Relaxed structures from a DFT study of interstitial O in a stack of amorphous Al2O3 between TiN(001) electrodes

They can include metastable forms and reference structures, such as a clean host or a free molecule. Learned potentials proposed many of the starting structures, and made any amorphous part.

A periodic cell (Al68N65O103Ti65), relaxed in r2SCAN:
301
Lattice="10.79 0 0 0 10.79 0 0.0712 -0.8978 25.9764" pbc="T T T"
N 8.27 2.689 0.042
Ti 10.254 3.068 0.033
Ti 9.486 7.302 0.049
N 0.818 7.673 0.042
N 6.65 0.183 0.051
Ti 8.67 0.58 0.061
Ti 2.052 1.403 0.095
Ti 5.471 6.491 0.068
N 7.457 6.887 0.091
Ti 2.9 8.131 0.108
N 9.095 9.32 0.06
Ti 0.328 9.672 0.117
Ti 4.625 10.574 0.095
Ti 7.079 8.945 0.16
N 3.727 3.955 2.049
Ti 3.311 6.02 2.029
N 8.71 0.631 2.148
Ti 10.774 1.052 2.12
N 2.063 1.465 2.108
Ti 4.141 1.889 2.066
N 6.215 2.295 2.085
Ti 8.285 2.71 2.146
N 10.362 3.123 2.097
Ti 1.65 3.544 2.065
Ti 5.805 4.368 2.111
N 7.873 4.779 2.112
Ti 9.94 5.19 2.106
N 1.235 5.608 2.068
N 5.39 6.445 2.122
N 9.536 7.266 2.144
Ti 0.831 7.668 2.14
N 2.898 8.099 2.129
Ti 4.973 8.522 2.135
N 7.049 8.936 2.15
Ti 2.477 10.173 2.101
N 4.557 10.6 2.119
Ti 6.637 0.236 2.159
Ti 7.459 6.844 2.165
Ti 9.133 9.335 2.188
N 0.411 9.753 2.152
N 10.787 1.064 4.225
Ti 2.072 1.48 4.194
N 4.152 1.896 4.202
Ti 6.229 2.307 4.231
N 8.302 2.722 4.228
Ti 10.374 3.143 4.209
N 1.659 3.556 4.201
Ti 3.733 3.97 4.197
N 5.81 4.382 4.204
Ti 7.882 4.795 4.248
N 9.96 5.21 4.216
Ti 1.254 5.628 4.229
N 3.317 6.04 4.206
Ti 5.381 6.453 4.221
Ti 2.907 8.109 4.221
N 4.979 8.532 4.224
Ti 0.42 9.772 4.245
N 2.489 10.191 4.211
Ti 4.554 10.616 4.218
N 6.643 0.235 4.255
Ti 8.723 0.653 4.261
N 7.472 6.871 4.258
Ti 9.548 7.276 4.268
N 0.828 7.696 4.257
Ti 7.054 8.948 4.273
N 9.128 9.362 4.284
N 4.565 -0.168 6.316
Ti 10.799 1.089 6.333
N 2.081 1.494 6.303
Ti 4.152 1.92 6.328
N 6.236 2.32 6.311
Ti 8.315 2.736 6.328
Ti 1.673 3.58 6.331
N 3.74 3.979 6.284
Ti 5.797 4.389 6.296
N 7.9 4.815 6.338
Ti 9.999 5.237 6.324
N 1.259 5.644 6.344
N 5.399 6.467 6.322
N 2.907 8.125 6.345
Ti 4.976 8.539 6.319
N 0.419 9.792 6.34
Ti 2.489 10.209 6.321
Ti 6.646 0.232 6.354
N 8.724 0.666 6.368
N 10.389 3.163 6.356
Ti 3.325 6.035 6.372
Ti 7.487 6.902 6.37
N 9.558 7.302 6.38
Ti 0.836 7.706 6.374
N 7.058 8.959 6.353
Ti 9.137 9.381 6.378
Ti 2.021 1.462 8.345
Ti 6.301 2.397 8.333
Ti 3.821 3.956 8.316
Ti 4.489 -0.209 8.353
Ti 8.807 0.758 8.41
N 5.84 4.394 8.412
Ti 7.913 4.774 8.369
N 9.977 5.264 8.418
Ti 1.239 5.67 8.385
Ti 5.42 6.472 8.354
Ti 9.576 7.254 8.413
Ti 2.965 8.198 8.426
N 4.984 8.554 8.441
Ti 6.972 8.969 8.382
Ti 0.472 9.835 8.366
N 2.482 10.232 8.449
N 6.641 0.258 8.535
N 10.803 1.103 8.484
N 4.167 1.914 8.496
N 8.323 2.758 8.496
Ti 10.328 3.205 8.46
N 1.675 3.601 8.499
N 3.383 6.044 8.572
N 7.492 6.896 8.594
N 0.837 7.722 8.643
N 9.145 9.395 8.554
Al 6.568 0.364 10.443
O 2.218 1.649 10.429
O 3.607 3.876 10.415
O 4.647 -0.03 10.451
Al 4.137 1.936 10.489
O 6.096 2.251 10.476
Al 1.667 3.615 10.496
O 10.631 3.59 10.504
Al 3.607 5.781 10.478
Al 7.267 6.856 10.502
O 2.774 8.21 10.518
O 7.218 8.885 10.488
Al 9.12 9.408 10.542
O 0.296 9.724 10.542
O 8.517 0.436 10.554
O 7.892 5.021 10.59
O 5.46 6.412 10.56
Al 0.909 7.958 10.65
O 1.662 5.652 10.691
O 9.697 7.558 10.71
Al 1.256 0.312 11.184
Al 6.85 3.655 11.337
Al 3.784 9.417 11.379
Al 9.403 4.391 11.457
O 8.389 2.955 11.922
O 10.775 1.215 12.009
Al 8.971 1.284 12.076
O 6.608 0.067 12.191
O 3.61 6.102 12.236
O 2.467 10.322 12.205
O 4.325 1.89 12.293
O 1.758 3.447 12.298
O 7.392 7.16 12.315
O 5.058 8.564 12.374
Al 6.921 9.041 12.408
O 8.857 9.284 12.388
O 5.956 4.625 12.521
Al 1.868 6.023 12.495
Al 5.383 6.443 12.463
O 0.869 7.585 12.525
Al 9.377 7.343 12.6
O 9.841 5.538 12.747
Al 0.662 2.318 13.18
Al 3.166 2.812 13.157
Al 5.53 0.916 13.301
O 8.964 0.768 13.776
O 2.093 1.591 13.886
O 4.468 -0.268 14.043
O 6.389 2.231 13.97
O 1.583 5.287 14.007
Al 2.638 -0.207 14.1
Al 5.805 3.815 14.097
O 10.233 3.072 14.163
O 5.329 6.909 14.189
Al 8.859 9.815 14.217
O 9.688 8.139 14.319
Al 1.013 8.286 14.302
Al 4.54 8.621 14.261
O 2.779 8.662 14.27
O 7.062 9.426 14.29
O 4 3.779 14.364
Al 10.772 4.777 14.512
O 0.777 10.08 14.651
O 6.783 4.783 15.197
Al 9.234 1.617 15.319
O 9.508 5.479 15.528
Al 2.891 4.377 15.648
Al 6.306 6.453 15.568
O 0.689 7.232 15.682
O 7.678 7.508 15.944
O 8.804 -0.14 16.04
O 2.744 0.444 15.999
O 1.083 4.157 16.027
Al 9.602 7.267 16.016
Al 6.75 9.079 16.028
O 5.019 8.576 16.059
Al 1.01 0.15 16.163
Al 8.231 4.519 16.226
O 3.176 6.001 16.21
O 10.766 1.59 16.315
O 8.217 2.727 16.31
O 5.728 1.134 16.489
Al 4.051 1.383 16.775
O 3.494 3.14 16.927
Al 1.606 6.258 16.979
O 5.454 6.211 17.079
Al 4.065 7.398 17.19
Al 6.818 2.122 17.338
Al 0.533 3.011 17.258
O 9.803 8.572 17.321
O 7.909 5.271 17.715
O 2.367 7.813 17.709
O 7.103 9.485 17.733
Al 8.836 9.978 17.737
O 1.004 -0.568 17.791
O 0.127 6.543 17.935
Al 0.689 8.381 18.079
O 6.016 3.421 18.232
Al 6.278 5.176 18.198
O 1.86 4.868 18.324
O 3.836 0.809 18.431
O 1.565 2.192 18.444
O 10.097 3.719 18.357
Al 2.877 3.458 18.637
Al 2.097 0.52 18.656
O 7.903 1.384 18.669
O 4.796 7.856 18.889
Al 0.138 5.233 19.095
Al 6.253 8.791 19.132
Al 8.894 2.784 19.282
O 9.225 9.982 19.518
O 5.481 5.366 19.78
O 0.432 8.377 19.878
O 5.713 -0.615 20.06
Al 6.993 0.619 20.125
O 9.612 6.115 20.101
O 7.513 7.966 20.069
Al 4.323 0.667 20.204
O 3.746 3.27 20.166
Al 5.737 3.549 20.195
O 7.782 3.765 20.226
Al 9.403 7.982 20.16
O 2.456 0.163 20.274
O 5.761 1.778 20.256
Al 4.556 6.782 20.3
O 10.008 1.933 20.403
O 0.923 4.463 20.594
O 2.811 6.766 20.593
Al 9.653 0.234 20.914
Al 8.652 5.039 21.101
Al 1.711 8.113 21.062
Al 0.211 3.049 21.421
O 7.97 0.308 21.562
Al 1.853 5.568 21.584
O 5.322 7.525 21.709
Al 7.262 7.666 21.854
O 9.14 8.142 21.949
O 0.158 0.022 22.037
Al 2.02 0.37 21.973
O 3.926 1.054 22.008
Al 3.752 3.072 22.044
O 5.536 3.674 22.035
O 1.687 2.319 22.093
O 9.737 4.071 22.131
O 7.464 5.884 22.064
O 2.397 9.302 22.114
O 0.894 6.935 22.16
O 3.145 4.809 22.46
Al 6.584 4.663 23.073
Al 10.364 7.607 23.136
Al 7.392 -0.218 23.227
O 6.753 8.829 23.199
Al 4.986 8.238 23.318
Al 4.408 0.872 23.789
O 6.199 0.939 23.846
O 3.351 7.405 23.842
Al 10.7 0.09 23.878
O 1.949 0.321 23.885
O 3.542 2.623 23.872
O 0.945 4.345 23.922
Al 9.832 4.465 23.89
Al 3.695 5.622 23.91
Al 2.421 9.183 23.913
O 4.271 9.775 23.906
O 8.934 -0.268 24.028
O 10.652 1.958 24.006
Al 1.589 2.618 23.958
O 7.971 4.047 24.003
O 5.452 5.683 23.959
O 9.688 6.273 24.018
O 0.485 8.924 23.995
N 3.366 5.148 25.723
N 4.218 0.945 25.849
N 1.723 2.591 25.922
N 5.867 3.461 25.941
N 9.968 4.272 25.906
Ti 1.249 4.768 25.944
N 2.525 9.239 25.905
N 10.835 0.099 25.957
Ti 6.356 1.369 25.95
Ti 3.879 3.038 25.958
Ti 7.868 3.855 25.954
N 5.097 7.655 25.964

A periodic cell (Al68N65O103Ti65), relaxed in r2SCAN:
301
Lattice="10.79 0 0 0 10.79 0 0.0712 -0.8978 25.9764" pbc="T T T"
N 6.668 0.217 0.05
Ti 6.292 2.301 -0.002
N 8.283 2.704 0.042
Ti 10.263 3.089 0.046
Ti 3.816 3.948 0.001
N 0.827 7.688 0.033
N 9.116 9.339 0.045
Ti 8.688 0.604 0.08
Ti 2.065 1.422 0.108
Ti 5.483 6.481 0.063
N 7.468 6.898 0.077
Ti 9.504 7.313 0.064
Ti 2.881 8.149 0.102
Ti 7.116 8.97 0.134
Ti 0.345 9.691 0.129
Ti 4.632 10.626 0.103
Ti 3.321 6.028 2.024
Ti 10.789 1.061 2.125
N 2.072 1.469 2.12
Ti 4.143 1.891 2.073
N 6.222 2.302 2.095
Ti 8.296 2.715 2.147
N 10.369 3.127 2.102
Ti 1.654 3.547 2.073
N 3.734 3.96 2.068
Ti 5.809 4.379 2.108
N 7.877 4.784 2.115
Ti 9.945 5.189 2.106
N 1.242 5.612 2.077
N 5.396 6.45 2.115
N 9.542 7.269 2.147
Ti 0.844 7.671 2.135
N 2.905 8.103 2.126
Ti 4.981 8.528 2.098
N 7.054 8.94 2.134
Ti 2.494 10.177 2.093
N 4.568 10.605 2.122
Ti 6.644 0.235 2.154
N 8.72 0.635 2.154
Ti 7.459 6.853 2.152
Ti 9.135 9.338 2.179
N 0.421 9.757 2.155
N 10.791 1.052 4.227
Ti 2.078 1.465 4.203
N 4.155 1.887 4.216
Ti 6.229 2.302 4.237
N 8.303 2.71 4.23
Ti 10.376 3.13 4.213
N 1.663 3.542 4.213
Ti 3.739 3.958 4.212
N 5.809 4.371 4.217
Ti 7.877 4.783 4.246
N 9.962 5.197 4.214
Ti 1.259 5.618 4.229
N 3.319 6.025 4.21
Ti 5.379 6.436 4.213
Ti 2.909 8.1 4.212
N 4.984 8.519 4.199
Ti 0.423 9.757 4.239
N 2.493 10.18 4.207
Ti 4.559 10.605 4.21
N 6.647 0.223 4.252
Ti 8.725 0.638 4.26
N 7.472 6.858 4.253
Ti 9.55 7.264 4.265
N 0.828 7.681 4.252
Ti 7.058 8.932 4.261
N 9.13 9.349 4.279
N 4.567 -0.195 6.303
Ti 10.797 1.056 6.334
N 2.081 1.466 6.302
Ti 4.152 1.895 6.349
N 6.232 2.291 6.317
Ti 8.308 2.701 6.33
N 10.386 3.131 6.345
Ti 1.679 3.554 6.347
N 3.737 3.951 6.331
Ti 5.784 4.361 6.325
N 7.889 4.785 6.333
Ti 9.993 5.208 6.321
N 1.253 5.614 6.341
N 5.391 6.438 6.315
N 2.906 8.098 6.307
Ti 4.984 8.512 6.311
N 7.058 8.93 6.339
N 0.418 9.76 6.339
Ti 2.492 10.182 6.325
Ti 6.65 0.199 6.351
N 8.725 0.635 6.366
Ti 3.318 6.003 6.386
Ti 7.472 6.874 6.366
N 9.548 7.269 6.366
Ti 0.826 7.673 6.369
Ti 9.132 9.348 6.376
Ti 4.505 -0.259 8.326
Ti 2.02 1.371 8.329
Ti 6.306 2.353 8.338
Ti 5.395 6.426 8.342
Ti 2.938 8.193 8.339
Ti 8.815 0.7 8.405
Ti 10.298 3.159 8.418
Ti 3.818 3.933 8.377
Ti 7.9 4.732 8.353
N 9.96 5.219 8.422
Ti 1.208 5.638 8.382
Ti 9.559 7.213 8.386
N 4.979 8.512 8.427
Ti 6.977 8.918 8.36
Ti 0.467 9.773 8.364
N 6.655 0.206 8.543
N 10.801 1.051 8.483
N 4.162 1.862 8.523
N 8.318 2.71 8.496
N 1.68 3.55 8.528
N 5.827 4.354 8.473
N 2.485 10.18 8.473
N 3.35 6.019 8.61
N 7.467 6.851 8.619
N 0.82 7.688 8.627
N 9.146 9.336 8.586
Al 6.64 0.262 10.442
Al 1.613 3.348 10.409
O 4.698 -0.097 10.467
O 2.138 1.511 10.474
Al 4.183 1.789 10.458
O 6.131 2.156 10.494
O 10.585 3.487 10.472
Al 3.424 6.322 10.472
Al 7.197 6.765 10.494
O 2.85 8.099 10.529
O 7.223 8.87 10.518
O 8.564 0.35 10.608
O 7.866 4.953 10.606
O 5.368 6.469 10.617
Al 9.152 9.32 10.564
O 0.306 9.587 10.612
O 3.511 3.556 10.71
O 1.486 5.914 10.671
Al 0.842 7.743 10.669
O 9.685 7.466 10.809
Al 1.206 0.198 11.232
Al 6.828 3.603 11.3
Al 3.809 9.375 11.337
Al 9.373 4.287 11.426
O 8.347 2.871 11.959
O 10.743 1.119 12.092
Al 8.923 1.18 12.173
O 1.559 3.612 12.217
O 3.471 5.966 12.23
O 2.521 10.28 12.216
O 6.716 0.008 12.25
O 4.4 1.781 12.289
O 7.34 7.05 12.296
Al 6.898 8.928 12.339
O 5.012 8.542 12.365
O 5.933 4.569 12.528
Al 1.701 5.766 12.485
Al 5.235 6.404 12.495
O 8.856 9.166 12.487
Al 3.23 3.03 12.633
O 0.941 7.5 12.644
Al 9.229 7.198 12.681
O 9.829 5.409 12.771
Al 0.639 2.337 13.143
Al 5.648 0.966 13.24
O 2.174 1.705 13.666
O 8.968 0.656 13.919
Al 2.895 0.024 13.978
O 6.456 2.203 14.102
Al 5.709 3.725 14.061
O 1.474 5.09 14.078
O 4.669 -0.132 14.154
O 10.142 2.972 14.158
O 3.907 3.739 14.154
O 4.96 6.915 14.239
Al 1.26 8.297 14.228
O 6.632 8.744 14.168
Al 9.211 9.658 14.206
Al 4.718 8.769 14.373
O 2.876 8.956 14.382
Al 10.598 4.666 14.502
O 9.419 7.844 14.455
O 0.317 9.865 14.711
O 7.407 9.659 14.975
Al 9.046 1.682 15.382
Al 2.584 4.105 15.359
O 6.261 4.782 15.375
O 9.412 5.476 15.539
Al 4.892 5.925 15.634
O 0.917 7.223 15.578
O 2.63 0.498 15.818
O 0.91 3.991 16.045
O 3.196 5.631 15.977
Al 0.921 0.08 16.069
Al 9.963 7.158 16.086
Al 7.928 4.777 16.18
O 10.629 1.474 16.327
O 8.121 2.982 16.327
O 4.986 9.115 16.281
Al 6.474 -0.549 16.427
O 8.326 0.34 16.523
O 5.737 1.107 16.686
Al 3.945 1.343 16.73
O 3.425 3.059 16.813
Al 1.83 6.279 16.927
O 5.17 6.564 17.226
O 9.826 8.687 17.176
Al 0.336 2.909 17.262
Al 6.849 2.287 17.447
Al 4.236 8.066 17.524
O 7.754 5.787 17.551
O 2.474 7.85 17.636
O 1.065 -0.568 17.733
O 0.158 6.607 17.736
Al 8.805 10 17.833
Al 0.728 8.433 18.05
O 7.085 9.507 17.951
O 6.023 3.703 18.159
Al 6.207 5.502 18.216
O 1.899 5.011 18.267
O 3.754 0.705 18.357
O 1.506 2.247 18.408
O 10.046 3.803 18.376
Al 2.827 3.534 18.539
Al 2.014 0.581 18.675
O 7.85 1.585 18.839
Al 0.16 5.317 19.028
O 4.801 8.161 19.196
Al 8.907 2.902 19.404
Al 6.33 8.965 19.433
O 9.321 10 19.566
O 5.479 5.567 19.823
O 0.492 8.364 19.825
O 9.639 6.213 20.031
O 5.629 1.957 20.086
O 3.69 3.417 20.079
Al 5.647 3.736 20.148
O 5.729 -0.419 20.243
Al 4.268 0.745 20.201
O 7.773 3.944 20.214
O 7.554 8.044 20.237
O 2.417 0.284 20.283
Al 6.928 0.884 20.284
Al 9.446 8.063 20.258
O 10.034 2.006 20.447
O 0.933 4.532 20.533
Al 4.571 6.923 20.503
O 2.821 6.835 20.615
Al 9.647 0.312 20.968
Al 8.689 5.167 21.115
Al 1.714 8.157 21.1
Al 0.249 3.138 21.451
O 7.971 0.416 21.611
Al 1.853 5.609 21.582
O 5.369 7.594 21.903
O 0.171 0.064 22.048
Al 2.015 0.426 22.001
O 3.941 1.13 21.988
Al 3.734 3.114 22.043
O 5.527 3.735 21.981
Al 7.304 7.713 22.022
O 9.205 8.189 22.025
O 1.723 2.386 22.08
O 9.764 4.167 22.106
O 7.495 5.938 22.115
O 2.403 9.371 22.098
O 0.883 6.969 22.152
O 3.157 4.852 22.431
Al 6.594 4.677 23.077
Al 10.411 7.633 23.214
Al 7.397 -0.192 23.317
O 6.847 8.831 23.376
Al 5.066 8.143 23.648
Al 4.401 0.89 23.803
O 6.189 0.981 23.83
Al 10.722 0.127 23.907
O 1.996 0.378 23.878
O 3.556 2.671 23.865
O 0.962 4.376 23.885
Al 9.84 4.48 23.902
Al 3.663 5.62 23.928
O 5.431 5.687 23.939
O 3.288 7.398 23.857
Al 2.468 9.201 23.91
O 4.294 9.779 23.913
O 8.968 -0.228 24.031
O 10.672 1.998 23.982
Al 1.607 2.653 23.977
O 7.984 4.042 23.98
O 9.699 6.284 24.021
O 0.535 8.968 23.997
N 3.37 5.159 25.732
N 4.225 0.969 25.845
N 5.131 7.706 25.791
N 1.731 2.615 25.924
N 5.875 3.481 25.934
N 9.982 4.282 25.897
N 2.538 9.264 25.904
N 10.856 0.125 25.95
Ti 7.877 3.868 25.966
Ti 1.259 4.781 25.968

A periodic cell (Al68N65O103Ti65), relaxed in r2SCAN:
301
Lattice="10.79 0 0 0 10.79 0 0.0712 -0.8978 25.9764" pbc="T T T"
N 8.274 2.69 0.039
Ti 10.259 3.069 0.03
Ti 9.489 7.302 0.039
N 0.821 7.669 0.042
N 6.653 0.182 0.05
Ti 8.673 0.58 0.06
Ti 2.057 1.394 0.093
Ti 5.474 6.487 0.064
N 7.46 6.886 0.084
Ti 2.905 8.126 0.105
N 9.098 9.32 0.06
Ti 0.332 9.666 0.108
Ti 4.626 10.569 0.093
Ti 7.081 8.945 0.157
Ti 3.31 6.021 2.03
N 8.71 0.634 2.146
Ti 10.776 1.054 2.117
N 2.063 1.468 2.108
Ti 4.139 1.893 2.066
N 6.216 2.298 2.083
Ti 8.287 2.715 2.145
N 10.362 3.126 2.096
Ti 1.65 3.545 2.062
N 3.727 3.958 2.051
Ti 5.807 4.372 2.111
N 7.874 4.783 2.109
Ti 9.94 5.195 2.104
N 1.234 5.61 2.069
N 5.391 6.447 2.118
N 9.536 7.27 2.14
Ti 0.83 7.67 2.14
N 2.897 8.101 2.128
Ti 4.973 8.523 2.133
N 7.049 8.938 2.147
N 0.411 9.756 2.148
Ti 2.475 10.174 2.098
N 4.557 10.602 2.118
Ti 6.637 0.238 2.158
Ti 7.461 6.849 2.162
Ti 9.134 9.339 2.187
N 10.783 1.075 4.224
Ti 2.068 1.491 4.193
N 4.148 1.906 4.204
Ti 6.224 2.315 4.23
N 8.298 2.733 4.228
Ti 10.373 3.154 4.211
N 1.655 3.566 4.203
Ti 3.727 3.98 4.198
N 5.806 4.391 4.205
Ti 7.881 4.805 4.248
N 9.957 5.221 4.219
Ti 1.249 5.636 4.234
N 3.313 6.049 4.206
Ti 5.378 6.462 4.216
Ti 2.904 8.119 4.227
N 4.976 8.541 4.221
Ti 0.416 9.783 4.248
N 2.484 10.202 4.212
Ti 4.548 10.625 4.216
N 6.638 0.245 4.253
Ti 8.719 0.663 4.258
N 7.468 6.88 4.256
Ti 9.542 7.287 4.271
N 0.823 7.706 4.261
Ti 7.049 8.958 4.271
N 9.123 9.372 4.283
N 4.556 -0.151 6.316
Ti 6.638 0.257 6.35
Ti 10.79 1.107 6.335
N 2.072 1.514 6.312
Ti 4.145 1.935 6.332
N 6.227 2.335 6.316
Ti 8.304 2.753 6.328
Ti 1.666 3.601 6.34
N 3.732 3.994 6.287
Ti 5.789 4.399 6.298
N 7.891 4.829 6.337
Ti 9.991 5.256 6.332
N 5.393 6.482 6.33
N 2.9 8.142 6.335
Ti 4.97 8.556 6.313
N 0.41 9.81 6.335
Ti 2.477 10.228 6.327
N 8.715 0.685 6.369
N 10.381 3.182 6.361
N 1.251 5.662 6.356
Ti 3.32 6.049 6.374
Ti 7.476 6.914 6.369
N 9.547 7.318 6.385
Ti 0.821 7.722 6.38
N 7.049 8.977 6.353
Ti 9.127 9.397 6.378
Ti 6.285 2.401 8.348
Ti 3.804 3.972 8.32
Ti 4.479 -0.175 8.354
Ti 8.786 0.785 8.415
Ti 2.015 1.501 8.358
N 5.827 4.406 8.41
Ti 7.899 4.79 8.368
N 9.964 5.283 8.432
Ti 1.231 5.678 8.409
Ti 5.416 6.494 8.378
Ti 9.535 7.269 8.43
Ti 2.993 8.213 8.39
N 4.978 8.579 8.429
Ti 6.947 8.997 8.381
Ti 0.442 9.896 8.351
N 6.628 0.289 8.526
N 10.791 1.133 8.489
N 4.146 1.932 8.509
N 8.311 2.78 8.494
Ti 10.33 3.217 8.466
N 1.666 3.62 8.511
N 2.467 10.258 8.455
N 3.377 6.061 8.571
N 7.459 6.921 8.587
N 9.121 9.424 8.55
N 0.819 7.755 8.684
O 3.614 3.873 10.449
O 4.642 0.013 10.473
Al 6.576 0.276 10.469
O 2.183 1.737 10.509
Al 4.149 1.97 10.52
O 6.073 2.257 10.476
O 10.633 3.589 10.543
Al 1.665 3.66 10.549
Al 3.633 5.764 10.489
O 5.444 6.407 10.539
Al 7.39 6.839 10.533
Al 1.09 8.174 10.535
O 2.87 8.267 10.491
O 7.115 9.13 10.505
Al 9.039 9.439 10.53
O 0.246 9.79 10.521
O 8.53 0.477 10.574
O 7.872 4.996 10.582
O 1.694 5.591 10.642
O 9.23 7.505 10.628
Al 1.205 0.381 11.214
Al 6.809 3.663 11.321
Al 3.804 9.479 11.4
Al 9.365 4.36 11.462
O 8.33 2.958 11.953
Al 8.927 1.297 12.123
O 10.746 1.289 12.057
O 3.556 6.147 12.243
O 0.678 7.628 12.172
O 2.422 10.321 12.178
O 6.624 0.126 12.257
O 4.304 1.941 12.334
O 7.213 7.206 12.306
Al 1.782 6.104 12.408
Al 5.392 6.497 12.442
O 5.026 8.614 12.416
O 8.903 9.248 12.405
O 1.713 3.7 12.504
O 5.922 4.629 12.511
Al 9.573 7.385 12.506
Al 6.913 9.065 12.458
O 9.801 5.538 12.713
Al 0.627 2.387 13.245
Al 3.149 2.865 13.217
Al 5.491 0.934 13.339
O 8.979 0.759 13.825
O 2.071 1.595 13.838
O 4.409 -0.274 14.046
Al 2.554 -0.249 14.067
O 6.316 2.231 14.082
O 10.154 3.17 14.14
Al 5.818 3.845 14.094
O 1.199 6.138 14.057
O 5.293 6.903 14.201
O 2.721 8.606 14.236
Al 8.986 9.78 14.232
O 9.792 8.04 14.336
Al 4.481 8.595 14.263
O 7.151 9.457 14.324
O 4.006 3.84 14.41
Al 10.755 4.884 14.423
Al 1.009 8.075 14.443
O 0.732 10.029 14.603
O 6.866 4.804 15.15
Al 9.272 1.62 15.346
Al 6.332 6.451 15.531
O 9.609 5.506 15.625
O 1.259 4.071 15.693
Al 3.064 4.275 15.853
O 7.671 7.532 15.935
O 2.695 0.368 15.968
Al 6.732 9.115 16.025
O 9.018 -0.229 16.095
Al 0.936 0.116 16.121
Al 9.521 7.284 16.113
O 0.659 7.587 16.124
O 5.007 8.592 16.057
O 10.833 1.655 16.244
Al 8.285 4.497 16.219
O 3.203 5.974 16.229
O 8.211 2.699 16.305
O 5.775 0.984 16.524
Al 4.077 1.18 16.75
O 3.606 2.967 16.965
O 5.489 6.179 17.047
Al 1.709 6.261 17.081
Al 0.693 3.097 17.174
Al 4.141 7.402 17.222
Al 6.816 2.076 17.325
O 7.947 5.277 17.695
O 9.606 8.343 17.664
O 7.101 9.513 17.725
O 0.926 10.139 17.73
O 2.492 7.763 17.831
Al 8.852 9.937 17.798
Al 0.697 8.297 18.003
O 1.817 4.546 18.076
O 0.318 6.455 18.113
O 6.048 3.407 18.193
Al 6.32 5.162 18.185
O 10.118 3.662 18.274
O 3.825 0.638 18.408
O 1.569 2.056 18.38
Al 2.064 0.386 18.623
O 7.912 1.361 18.649
Al 2.902 3.245 18.642
O 4.88 7.819 18.889
Al 0.067 5.122 19.121
Al 6.299 8.786 19.134
Al 8.926 2.741 19.235
O 9.196 10.031 19.559
O 5.505 5.327 19.762
O 0.456 8.395 19.844
O 7.538 7.934 20.043
Al 9.427 7.956 20.038
O 5.744 -0.651 20.093
Al 7.017 0.599 20.119
O 9.589 6.051 20.079
Al 4.327 0.599 20.195
O 5.751 1.74 20.192
O 3.753 3.224 20.162
Al 5.765 3.513 20.174
O 7.807 3.718 20.199
O 2.441 0.143 20.265
Al 4.6 6.755 20.297
O 10.031 1.931 20.395
O 0.977 4.42 20.533
O 2.847 6.734 20.559
Al 9.654 0.244 20.944
Al 1.727 8.093 21.013
Al 8.644 4.998 21.1
Al 0.236 3.03 21.415
Al 1.885 5.548 21.544
O 7.97 0.347 21.586
O 5.35 7.501 21.705
Al 7.312 7.653 21.834
O 9.173 8.109 21.883
O 0.168 0.025 22.05
Al 2.024 0.345 21.969
O 3.937 1.022 21.996
Al 3.767 3.039 22.04
O 5.556 3.639 22.014
O 1.708 2.309 22.091
O 9.777 4.071 22.118
O 7.466 5.859 22.055
O 0.916 6.905 22.118
O 2.402 9.274 22.097
O 3.16 4.784 22.442
Al 6.587 4.642 23.068
Al 10.384 7.591 23.087
Al 7.396 -0.22 23.231
O 6.778 8.819 23.181
Al 5.008 8.224 23.304
Al 4.407 0.851 23.787
O 3.363 7.389 23.832
Al 10.709 0.081 23.884
O 1.968 0.301 23.879
O 6.198 0.931 23.851
O 3.555 2.604 23.864
O 0.962 4.34 23.922
Al 9.848 4.466 23.882
Al 3.693 5.606 23.9
Al 2.43 9.159 23.897
O 4.282 9.756 23.899
O 8.941 -0.274 24.028
O 10.667 1.953 24.003
Al 1.601 2.613 23.958
O 7.987 4.037 23.989
O 5.45 5.651 23.954
O 9.706 6.274 24.003
O 0.493 8.902 23.981
N 3.368 5.142 25.719
N 4.221 0.937 25.85
Ti 6.358 1.368 25.947
N 1.73 2.587 25.92
N 5.872 3.457 25.94
Ti 7.874 3.854 25.949
N 9.974 4.272 25.899
Ti 1.254 4.768 25.943
N 2.529 9.231 25.899
N 10.841 0.095 25.951
Ti 3.883 3.032 25.959
N 5.1 7.65 25.961
